Relaxed structures: P21/m MoTe2(001) on Fm-3m SrS(100)

5 cells of MoTe2(001) on 6 of SrS(100), with [1-20] along [01-3]; the film is strained by +1.3% and −2.9% in the plane and +1.5% along its normal. The learned potential PET-MAD placed the film on the substrate, for up to three pairs of terminations. DFT then relaxed up to 6 Å on each side of the interface, with the rest of the substrate held and the rest of the film rigid, and the same atoms of each slab alone.

The interface (20 Mo, 36 S, 36 Sr and 40 Te atoms), relaxed in r2SCAN+rVV10:
132
Lattice="4.2603 8.5205 0 -8.5205 8.5205 0 0 0 43.2" pbc="T T F"
S -4.257 4.264 6.912
S 0.004 4.264 6.912
S -8.517 8.524 6.912
S -4.257 8.524 6.912
S 0.004 8.524 6.912
S -4.257 12.784 6.912
Sr -2.126 2.133 6.958
Sr -6.387 6.393 6.958
Sr -2.126 6.393 6.958
Sr 2.134 6.393 6.958
Sr -6.387 10.653 6.958
Sr -2.126 10.653 6.958
S -2.127 2.134 9.915
Sr -4.255 4.264 9.9
Sr 0.005 4.264 9.9
S -6.387 6.395 9.915
S -2.127 6.395 9.915
S 2.133 6.395 9.915
Sr -8.516 8.524 9.9
Sr -4.255 8.524 9.9
Sr 0.005 8.524 9.9
S -6.387 10.655 9.915
S -2.127 10.655 9.915
Sr -4.255 12.785 9.9
S 0 0 12.922
Sr -2.13 2.13 12.922
S -4.26 4.26 12.922
S 0 4.26 12.922
Sr -6.39 6.39 12.922
Sr -2.13 6.39 12.922
Sr 2.13 6.39 12.922
S -4.26 8.521 12.922
S 0 8.521 12.922
Sr -6.39 10.651 12.922
Sr -2.13 10.651 12.922
S -4.26 12.781 12.922
Sr 0 0 15.934
S -2.13 2.13 15.934
Sr -4.26 4.26 15.934
Sr 0 4.26 15.934
S -6.39 6.39 15.934
S -2.13 6.39 15.934
S 2.13 6.39 15.934
Sr -4.26 8.521 15.934
Sr 0 8.521 15.934
S -6.39 10.651 15.934
S -2.13 10.651 15.934
Sr -4.26 12.781 15.934
S -0.001 0 18.944
Sr -2.129 2.131 18.939
S -4.257 4.261 18.944
S 0.003 4.259 18.934
Sr -6.389 6.39 18.949
Sr -2.133 6.395 18.938
Sr 2.136 6.386 18.944
S 0.001 8.523 18.932
Sr -6.38 10.645 18.948
Sr -2.136 10.659 18.946
S -4.256 8.521 18.958
S -4.262 12.784 18.962
Sr -4.231 4.267 21.914
Sr -0.007 4.256 21.88
S -6.383 6.389 21.922
S -2.12 6.399 21.915
S 2.123 6.388 21.939
Sr 0.014 8.522 21.875
Sr 4.239 8.519 21.91
S -6.378 10.631 21.924
S 2.129 10.649 21.927
S -2.13 10.676 21.926
Sr -4.243 8.521 21.958
Sr -4.27 12.782 21.968
Te 0.71 2.86 25.148
Te -0.118 6.247 25.147
Te -6.935 7.989 25.13
Te -0.953 9.647 25.14
Te -1.824 13.069 25.12
Te -2.706 3.689 25.699
Te -3.568 7.093 25.692
Te 2.413 8.79 25.708
Te -4.42 10.496 25.703
Te -5.26 13.896 25.713
Mo 0.913 4.7 27.102
Mo -5.916 6.409 27.063
Mo 0.068 8.086 27.1
Mo -6.767 9.834 27.088
Mo -0.789 11.499 27.076
Mo -0.824 2.384 27.307
Mo -1.676 5.791 27.3
Mo -2.517 9.181 27.293
Mo -3.36 12.586 27.294
Mo -4.219 16.011 27.296
Te -4.024 5.093 28.644
Te -4.87 8.5 28.645
Te 1.959 6.799 28.671
Te 1.093 10.204 28.664
Te -5.71 11.914 28.664
Te -2.328 11.031 29.245
Te -3.174 14.445 29.242
Te 0.22 0.818 29.255
Te -0.64 4.231 29.26
Te -1.491 7.631 29.256
Te -3.361 3.437 32.283
Te -4.213 6.845 32.283
Te 1.751 8.549 32.283
Te -5.065 10.253 32.283
Te -5.917 13.661 32.283
Te 0.069 2.588 32.86
Te -0.783 5.997 32.86
Te -7.599 7.701 32.86
Te -1.635 9.405 32.86
Te -2.487 12.813 32.86
Mo -4.406 4.987 34.241
Mo 1.558 6.691 34.241
Mo -5.259 8.395 34.241
Mo 0.706 10.099 34.241
Mo -6.111 11.803 34.241
Mo -1.822 3.914 34.447
Mo -2.674 7.322 34.447
Mo 3.29 9.026 34.447
Mo -3.526 10.73 34.447
Mo -4.378 14.138 34.447
Te 0.514 4.608 35.851
Te -6.302 6.312 35.851
Te -0.338 8.016 35.851
Te -7.154 9.72 35.851
Te -1.19 11.425 35.851
Te -2.022 2.061 36.406
Te -2.875 5.469 36.406
Te 3.09 7.173 36.406
Te -3.727 8.877 36.406
Te -4.579 12.285 36.406

The strained slab of P21/m MoTe2(001) alone (20 Mo and 40 Te atoms), relaxed in r2SCAN+rVV10:
60
Lattice="4.2603 8.5205 0 -8.5205 8.5205 0 0 0 25.6" pbc="T T F"
Te 0.814 2.879 7.069
Te -0.041 6.286 7.068
Te -6.855 7.991 7.069
Te -0.889 9.694 7.069
Te -1.744 13.104 7.068
Te -2.622 3.711 7.645
Te -3.474 7.12 7.65
Te 2.489 8.823 7.647
Te -4.327 10.527 7.645
Te -5.177 13.936 7.649
Mo 0.994 4.728 9.018
Mo -5.823 6.431 9.019
Mo 0.142 8.135 9.018
Mo -6.673 9.841 9.018
Mo -0.708 11.545 9.018
Mo -0.727 2.408 9.238
Mo -1.581 5.815 9.238
Mo -2.431 9.226 9.238
Mo -3.284 12.632 9.238
Mo -4.136 16.042 9.239
Te -3.931 5.128 10.592
Te 2.034 6.831 10.591
Te -4.781 8.536 10.59
Te 1.182 10.239 10.59
Te -5.634 11.944 10.591
Te 0.316 0.851 11.19
Te -0.536 4.258 11.19
Te -1.392 7.666 11.189
Te -2.238 11.076 11.191
Te -3.096 14.482 11.189
Te -3.155 3.497 14.254
Te -4.007 6.905 14.254
Te 1.958 8.61 14.254
Te -4.859 10.314 14.254
Te -5.711 13.722 14.254
Te 0.276 2.649 14.831
Te -0.576 6.057 14.831
Te -7.393 7.761 14.831
Te -1.428 9.465 14.831
Te -2.28 12.873 14.831
Mo -4.2 5.047 16.212
Mo 1.764 6.751 16.212
Mo -5.052 8.455 16.212
Mo 0.912 10.159 16.212
Mo -5.904 11.863 16.212
Mo -1.616 3.974 16.418
Mo -2.468 7.382 16.418
Mo 3.497 9.086 16.418
Mo -3.32 10.79 16.418
Mo -4.172 14.199 16.418
Te 0.721 4.669 17.822
Te -6.096 6.373 17.822
Te -0.132 8.077 17.822
Te -6.948 9.781 17.822
Te -0.984 11.485 17.822
Te -1.816 2.121 18.377
Te -2.668 5.529 18.377
Te 3.296 7.234 18.377
Te -3.52 8.938 18.377
Te -4.372 12.346 18.377

The interface (20 Mo, 36 S, 36 Sr and 40 Te atoms), relaxed in r2SCAN+rVV10:
132
Lattice="4.2603 8.5205 0 -8.5205 8.5205 0 0 0 43.2" pbc="T T F"
S -4.257 4.264 6.92
S 0.004 4.264 6.92
S -8.517 8.524 6.92
S -4.257 8.524 6.92
S 0.004 8.524 6.92
S -4.257 12.784 6.92
Sr -2.126 2.133 6.966
Sr -6.387 6.393 6.966
Sr -2.126 6.393 6.966
Sr 2.134 6.393 6.966
Sr -6.387 10.653 6.966
Sr -2.126 10.653 6.966
S -2.127 2.134 9.923
Sr -4.255 4.264 9.907
Sr 0.005 4.264 9.907
S -6.387 6.395 9.923
S -2.127 6.395 9.923
S 2.133 6.395 9.923
Sr -8.516 8.524 9.907
Sr -4.255 8.524 9.907
Sr 0.005 8.524 9.907
S -6.387 10.655 9.923
S -2.127 10.655 9.923
Sr -4.255 12.785 9.907
S 0 0 12.93
Sr -2.13 2.13 12.93
S -4.26 4.26 12.93
S 0 4.26 12.93
Sr -6.39 6.39 12.93
Sr -2.13 6.39 12.93
Sr 2.13 6.39 12.93
S -4.26 8.521 12.93
S 0 8.521 12.93
Sr -6.39 10.651 12.93
Sr -2.13 10.651 12.93
S -4.26 12.781 12.93
Sr 0 0 15.942
S -2.13 2.13 15.942
Sr -4.26 4.26 15.942
Sr 0 4.26 15.942
S -6.39 6.39 15.942
S -2.13 6.39 15.942
S 2.13 6.39 15.942
Sr -4.26 8.521 15.942
Sr 0 8.521 15.942
S -6.39 10.651 15.942
S -2.13 10.651 15.942
Sr -4.26 12.781 15.942
Sr -2.124 2.125 18.947
S -4.261 4.262 18.942
Sr -2.128 6.389 18.946
S 0.001 8.518 18.94
S -0.001 4.261 18.953
Sr 2.139 6.383 18.955
S -4.257 8.521 18.95
S 4.258 8.521 18.966
Sr -6.39 10.651 18.957
Sr -2.133 10.655 18.952
S -4.256 12.778 18.968
Sr -2.137 14.917 18.956
Sr -4.248 4.265 21.887
Sr -0.023 4.255 21.924
S -6.397 6.411 21.931
S -2.125 6.394 21.933
S 2.135 6.367 21.934
Sr -4.234 8.523 21.916
Sr -0.01 8.519 21.883
S 2.125 10.643 21.923
S -6.392 10.655 21.928
S -2.118 10.654 21.946
Sr 4.249 8.521 21.968
Sr -4.244 12.78 21.974
Te 1.863 4.003 25.128
Te 0.994 7.427 25.146
Te -5.806 9.084 25.138
Te -4.929 5.692 25.156
Te 0.157 10.827 25.154
Te -0.647 1.461 25.699
Te -1.51 4.865 25.705
Te -2.37 8.283 25.713
Te -3.218 11.698 25.72
Te -4.058 15.1 25.708
Mo 0.831 5.577 27.083
Mo -5.971 7.24 27.097
Mo -0.026 8.989 27.108
Mo -6.822 10.664 27.072
Mo -0.871 12.374 27.111
Mo -2.542 2.765 27.304
Mo -3.393 6.171 27.312
Mo 2.559 7.891 27.297
Mo -4.259 9.58 27.301
Mo -5.119 13.011 27.298
Te -0.195 3.46 28.651
Te -1.052 6.871 28.671
Te -7.87 8.572 28.652
Te -1.919 10.273 28.679
Te -2.772 13.681 28.672
Te -5.295 11.152 29.246
Te -3.57 4.325 29.266
Te 2.375 6.046 29.251
Te -4.431 7.737 29.262
Te 1.541 9.445 29.261
Te 0.511 1.834 32.289
Te -0.341 5.242 32.289
Te -1.193 8.65 32.289
Te -2.045 12.058 32.289
Te -2.897 15.467 32.289
Te -3.768 6.088 32.865
Te 2.196 7.792 32.865
Te -4.62 9.496 32.865
Te 1.344 11.2 32.865
Te -5.472 12.905 32.865
Mo 0.712 3.687 34.248
Mo -0.14 7.096 34.248
Mo -6.956 8.8 34.248
Mo -0.992 10.504 34.248
Mo -1.844 13.912 34.248
Mo -1.019 1.345 34.451
Mo -1.871 4.753 34.451
Mo -2.723 8.161 34.451
Mo -3.575 11.569 34.451
Mo -4.427 14.977 34.451
Te 1.752 5.759 35.859
Te -5.064 7.463 35.859
Te 0.9 9.167 35.859
Te -5.916 10.871 35.859
Te 0.048 12.575 35.859
Te -0.824 3.199 36.408
Te -1.676 6.607 36.408
Te -2.528 10.016 36.408
Te -3.38 13.424 36.408
Te -4.232 16.832 36.408

The strained slab of P21/m MoTe2(001) alone (20 Mo and 40 Te atoms), relaxed in r2SCAN+rVV10:
60
Lattice="4.2603 8.5205 0 -8.5205 8.5205 0 0 0 25.6" pbc="T T F"
Te 1.936 4.03 7.068
Te -4.877 5.737 7.067
Te 1.09 7.442 7.066
Te -5.727 9.143 7.066
Te 0.234 10.846 7.067
Te -0.582 1.496 7.644
Te -1.433 4.905 7.642
Te -2.285 8.313 7.643
Te -3.139 11.722 7.643
Te -3.989 15.13 7.643
Mo 0.911 5.593 9.019
Mo -5.904 7.296 9.019
Mo 0.06 9 9.02
Mo -6.756 10.703 9.019
Mo -0.793 12.409 9.018
Mo -2.479 2.798 9.23
Mo -3.328 6.206 9.23
Mo 2.636 7.911 9.231
Mo -4.181 9.614 9.231
Mo -5.035 13.022 9.23
Te -0.13 3.486 10.587
Te -0.984 6.894 10.593
Te -7.8 8.597 10.593
Te -1.834 10.303 10.589
Te -2.688 13.711 10.59
Te -3.503 4.361 11.185
Te 2.461 6.064 11.185
Te -4.352 7.769 11.184
Te 1.611 9.475 11.184
Te -5.206 11.179 11.184
Te 0.736 1.893 14.25
Te -0.116 5.301 14.25
Te -6.932 7.005 14.25
Te -0.968 8.709 14.25
Te -1.82 12.118 14.25
Te -2.691 2.739 14.826
Te -3.543 6.147 14.826
Te 2.421 7.852 14.826
Te -4.395 9.556 14.826
Te -5.247 12.964 14.826
Mo 0.937 3.747 16.209
Mo 0.085 7.155 16.209
Mo -6.731 8.859 16.209
Mo -0.767 10.563 16.209
Mo -1.619 13.971 16.209
Mo -0.794 1.404 16.412
Mo -1.646 4.812 16.412
Mo -2.498 8.22 16.412
Mo -3.35 11.628 16.412
Mo -4.202 15.037 16.412
Te -3.987 4.114 17.82
Te 1.977 5.818 17.82
Te -4.839 7.522 17.82
Te 1.125 9.226 17.82
Te -5.691 10.931 17.82
Te -0.599 3.258 18.369
Te -1.451 6.667 18.369
Te -8.267 8.371 18.369
Te -2.303 10.075 18.369
Te -3.155 13.483 18.369
